Relaxed surfaces of Mn5Ge3 (P63/mcm)

Miller indices refer to the conventional cell with roughly a = 7.2 Å, c = 5.0 Å. A slab's termination, or an adsorbate's site, needn't be the most stable one. Unless it was free, the lattice is the bulk crystal's, which may come from another functional.

A (0001) slab (18 Ge and 30 Mn atoms, net moment 101.9 μB), relaxed in r2SCAN:
48
Lattice="7.1904 0 0 -3.5952 6.2271 0 0 0 29.286" pbc="T T F"
Mn 3.595 2.076 6.939
Ge 1.389 2.458 8.102
Ge -2.161 3.795 8.102
Ge 0.772 6.201 8.102
Mn 1.783 0.017 8.5
Mn 6.284 1.536 8.5
Mn 2.718 4.674 8.5
Mn 0 4.151 9.414
Mn 3.595 2.076 9.617
Mn 5.439 0.009 10.901
Mn 0.883 1.513 10.901
Ge -1.423 2.469 10.875
Ge 2.168 3.761 10.875
Mn 4.464 4.706 10.901
Ge -0.746 6.225 10.875
Mn 0 4.151 12.104
Mn 3.595 2.076 12.169
Mn 1.741 0 13.388
Ge 4.355 0 13.404
Mn -0.87 1.508 13.388
Ge 1.418 2.456 13.404
Ge -2.178 3.771 13.404
Mn 2.725 4.719 13.388
Mn 0 4.151 14.62
Mn 3.595 2.076 14.666
Ge 2.836 0 15.882
Mn 5.449 0 15.898
Mn 0.871 1.508 15.898
Ge -1.418 2.456 15.882
Ge 2.177 3.771 15.882
Mn -2.725 4.719 15.898
Mn 0 4.151 17.117
Mn 3.595 2.076 17.182
Ge 4.341 0.003 18.411
Mn -0.868 1.521 18.385
Ge 1.427 2.466 18.411
Ge 5.018 3.758 18.411
Mn 2.712 4.714 18.385
Mn -1.844 6.219 18.385
Mn 0 4.151 19.669
Mn 3.595 2.076 19.872
Mn 0.877 1.553 20.786
Mn -2.689 4.691 20.786
Mn 1.812 6.21 20.786
Ge 2.824 0.026 21.184
Ge 5.756 2.432 21.184
Ge 2.206 3.769 21.184
Mn 0 4.151 22.347

A (0001) slab (18 Ge and 30 Mn atoms, net moment 100.6 μB), relaxed in r2SCAN with the first 16 atoms held:
48
Lattice="7.1904 0 0 -3.5952 6.2271 0 0 0 28.0355" pbc="T T F"
Ge 2.839 0 12.142
Mn 5.455 0 12.142
Mn 0.868 1.503 12.142
Ge -1.42 2.459 12.142
Ge 2.176 3.768 12.142
Mn -2.728 4.724 12.142
Mn 3.595 2.076 13.393
Mn 0 4.151 13.393
Mn 1.735 0 14.643
Ge 4.351 0 14.643
Mn -0.868 1.503 14.643
Ge 1.42 2.459 14.643
Ge -2.176 3.768 14.643
Mn 2.728 4.724 14.643
Mn 3.595 2.076 15.894
Mn 0 4.151 15.894
Ge 2.83 0 6.944
Ge -1.415 2.451 6.944
Ge 2.18 3.776 6.944
Mn 5.426 0 7.241
Mn 0.882 1.528 7.241
Mn -2.713 4.699 7.241
Mn 3.595 2.076 8.201
Mn 0 4.151 8.201
Ge 4.338 0 9.609
Ge 1.426 2.471 9.609
Ge -2.169 3.757 9.609
Mn 1.745 0 9.655
Mn -0.873 1.511 9.655
Mn 2.723 4.716 9.655
Mn 3.595 2.076 10.875
Mn 0 4.151 10.875
Ge 2.854 0 17.148
Mn 5.44 0 17.13
Mn 0.875 1.516 17.13
Ge -1.427 2.471 17.148
Ge 2.168 3.756 17.148
Mn -2.72 4.711 17.13
Mn 3.595 2.076 18.47
Mn 0 4.151 18.47
Mn 1.8 0 19.498
Mn -0.9 1.559 19.498
Mn 2.695 4.668 19.498
Ge 4.396 0 19.962
Ge 1.397 2.42 19.962
Ge -2.198 3.807 19.962
Mn 3.595 2.076 21.121
Mn 0 4.151 21.121

A (10-12) slab (30 Ge and 50 Mn atoms, net moment 171.8 μB), relaxed in r2SCAN:
80
Lattice="7.1904 0 0 0 13.4211 0 0 0 25.3959" pbc="T T F"
Ge 5.773 3.567 7.006
Ge 5.013 10.277 7.006
Mn 0.059 5.561 7.428
Mn 3.536 12.272 7.428
Ge 2.789 1.265 7.702
Ge 0.806 7.975 7.702
Mn 0.753 2.683 7.765
Mn 2.843 9.393 7.765
Mn 5.371 1.414 8.187
Mn 3.555 3.627 8.23
Mn 5.415 8.125 8.187
Mn 0.041 10.338 8.23
Ge 4.99 5.736 8.736
Ge 5.796 12.446 8.736
Mn 2.699 6.709 8.795
Mn 0.896 13.419 8.795
Ge 1.443 4.566 9.324
Ge 2.152 11.276 9.324
Mn 6.322 3.74 9.887
Mn 7.172 6.629 9.917
Mn 4.464 10.451 9.887
Mn 3.613 13.34 9.917
Mn 1.767 2.328 10.427
Ge 4.348 2.32 10.371
Mn 1.828 9.038 10.427
Ge 6.437 9.031 10.371
Mn 3.601 4.73 10.704
Mn 7.185 11.441 10.704
Mn 6.329 0.938 10.968
Mn 4.457 7.649 10.968
Ge 1.434 0.046 11.318
Ge 2.161 6.757 11.318
Ge 5.771 5.546 11.763
Ge 5.015 12.257 11.763
Mn 0.873 4.656 12.123
Mn 2.722 11.367 12.123
Mn 3.609 0.872 12.318
Mn 7.177 7.583 12.318
Ge 2.851 3.262 12.698
Mn 5.458 3.262 12.698
Ge 0.745 9.973 12.698
Mn 5.327 9.973 12.698
Mn 3.609 5.653 13.078
Mn 7.177 12.363 13.078
Mn 0.873 1.869 13.273
Mn 2.722 8.579 13.273
Ge 5.771 0.979 13.633
Ge 5.015 7.689 13.633
Ge 1.434 6.479 14.078
Ge 2.161 13.189 14.078
Mn 6.329 5.587 14.428
Mn 4.457 12.297 14.428
Mn 3.601 1.795 14.692
Mn 7.185 8.505 14.692
Mn 1.767 4.197 14.969
Ge 4.348 4.205 15.025
Mn 1.828 10.908 14.969
Ge 6.437 10.915 15.025
Mn 6.322 2.785 15.509
Mn 3.613 6.606 15.479
Mn 4.464 9.495 15.509
Mn 7.172 13.317 15.479
Ge 1.443 1.959 16.071
Ge 2.152 8.67 16.071
Mn 0.896 6.527 16.601
Mn 2.699 13.237 16.601
Ge 4.99 0.789 16.66
Ge 5.796 7.5 16.66
Mn 3.555 2.898 17.166
Mn 5.371 5.11 17.209
Mn 0.041 9.608 17.166
Mn 5.415 11.821 17.209
Mn 0.753 3.842 17.631
Mn 2.843 10.552 17.631
Ge 2.789 5.26 17.694
Ge 0.806 11.971 17.694
Mn 0.059 0.964 17.968
Mn 3.536 7.674 17.968
Ge 5.773 2.958 18.39
Ge 5.013 9.669 18.39

A (11-22) slab (30 Ge and 50 Mn atoms, net moment 173.4 μB), relaxed in r2SCAN:
80
Lattice="8.7591 0 0 0 12.4542 0 0 0 23.6818" pbc="T T F"
Ge 5.814 0 6.982
Ge 5.245 3.802 7.278
Ge 5.245 8.653 7.278
Mn 1.593 1.469 7.365
Mn 1.593 10.986 7.365
Mn 7.056 2.139 7.534
Mn 7.056 10.315 7.534
Mn 2.773 4.055 7.577
Mn 2.773 8.399 7.577
Ge 0.264 3.743 7.65
Ge 0.264 8.711 7.65
Mn 5.166 6.227 7.843
Ge 8.442 0 8.038
Mn 0.42 6.227 8.046
Mn 4.296 1.486 8.298
Mn 4.296 10.969 8.298
Ge 2.85 6.227 8.971
Mn 7.186 4.664 9.183
Mn 7.186 7.79 9.183
Ge 2.418 2.465 9.598
Ge 2.418 9.989 9.598
Mn 8.655 2.04 9.693
Mn 8.655 10.414 9.693
Mn 2.182 0 9.831
Mn 6.413 0 9.798
Mn 4.268 4.207 9.779
Mn 4.268 8.247 9.779
Ge 6.13 2.457 9.965
Ge 6.13 9.997 9.965
Mn 1.35 4.717 10.336
Mn 1.35 7.737 10.336
Ge 5.666 6.227 10.414
Ge 8.748 0 11.207
Mn 4.3 1.498 11.349
Mn 4.3 10.956 11.349
Ge 8.207 3.758 11.593
Ge 8.207 8.697 11.593
Mn 1.333 2.068 11.841
Mn 5.713 4.126 11.841
Mn 7.977 6.227 11.793
Mn 5.713 8.329 11.841
Mn 1.333 10.386 11.841
Mn 3.448 6.227 11.889
Ge 3.219 3.758 12.089
Ge 3.219 8.697 12.089
Mn 7.126 1.498 12.333
Mn 7.126 10.956 12.333
Ge 2.678 0 12.475
Mn 1.317 4.717 13.346
Ge 5.759 6.227 13.267
Mn 1.317 7.737 13.346
Ge 5.296 2.457 13.717
Ge 5.296 9.997 13.717
Mn 0.485 0 13.851
Mn 5.013 0 13.884
Mn 7.158 4.207 13.903
Mn 7.158 8.247 13.903
Mn 2.771 2.04 13.989
Mn 2.771 10.414 13.989
Ge 0.249 2.465 14.084
Ge 0.249 9.989 14.084
Mn 4.24 4.664 14.499
Mn 4.24 7.79 14.499
Ge 8.576 6.227 14.711
Mn 7.13 1.486 15.384
Mn 7.13 10.969 15.384
Ge 2.984 0 15.644
Mn 2.246 6.227 15.635
Mn 6.26 6.227 15.839
Ge 2.403 3.743 16.032
Ge 2.403 8.711 16.032
Mn 4.37 2.139 16.147
Mn 8.653 4.055 16.105
Mn 8.653 8.399 16.105
Mn 4.37 10.315 16.147
Mn 1.073 1.469 16.317
Mn 1.073 10.986 16.317
Ge 6.181 3.802 16.404
Ge 6.181 8.653 16.404
Ge 5.612 0 16.7

A (10-10) slab (12 Ge and 20 Mn atoms, net moment 66.1 μB), relaxed in r2SCAN with the first 12 atoms held:
32
Lattice="5.002 0 0 0 7.1904 0 0 0 25.2316" pbc="T T F"
Ge 1.251 2.176 10.908
Ge 3.752 5.015 10.908
Mn 0 0 11.291
Mn 2.501 0 11.291
Mn 3.752 2.728 11.864
Mn 1.251 4.463 11.864
Ge 3.752 0.756 13.367
Mn 1.251 1.86 13.367
Mn 3.752 5.33 13.367
Ge 1.251 6.434 13.367
Mn 3.752 2.728 14.87
Mn 1.251 4.463 14.87
Ge 1.251 2.802 6.973
Ge 3.752 4.388 6.973
Mn 3.752 1.795 7.144
Mn 1.251 5.395 7.144
Mn 1.251 0.932 8.621
Mn 3.752 6.259 8.621
Mn 0 3.595 9.189
Mn 2.501 3.595 9.189
Ge 3.752 1.389 9.585
Ge 1.251 5.802 9.585
Mn 0 0 15.504
Mn 2.501 0 15.504
Ge 1.251 2.189 15.779
Ge 3.752 5.001 15.779
Ge 3.752 1.411 17.468
Mn 0 3.595 17.468
Mn 2.501 3.595 17.468
Ge 1.251 5.779 17.468
Mn 1.251 1 18.016
Mn 3.752 6.191 18.016
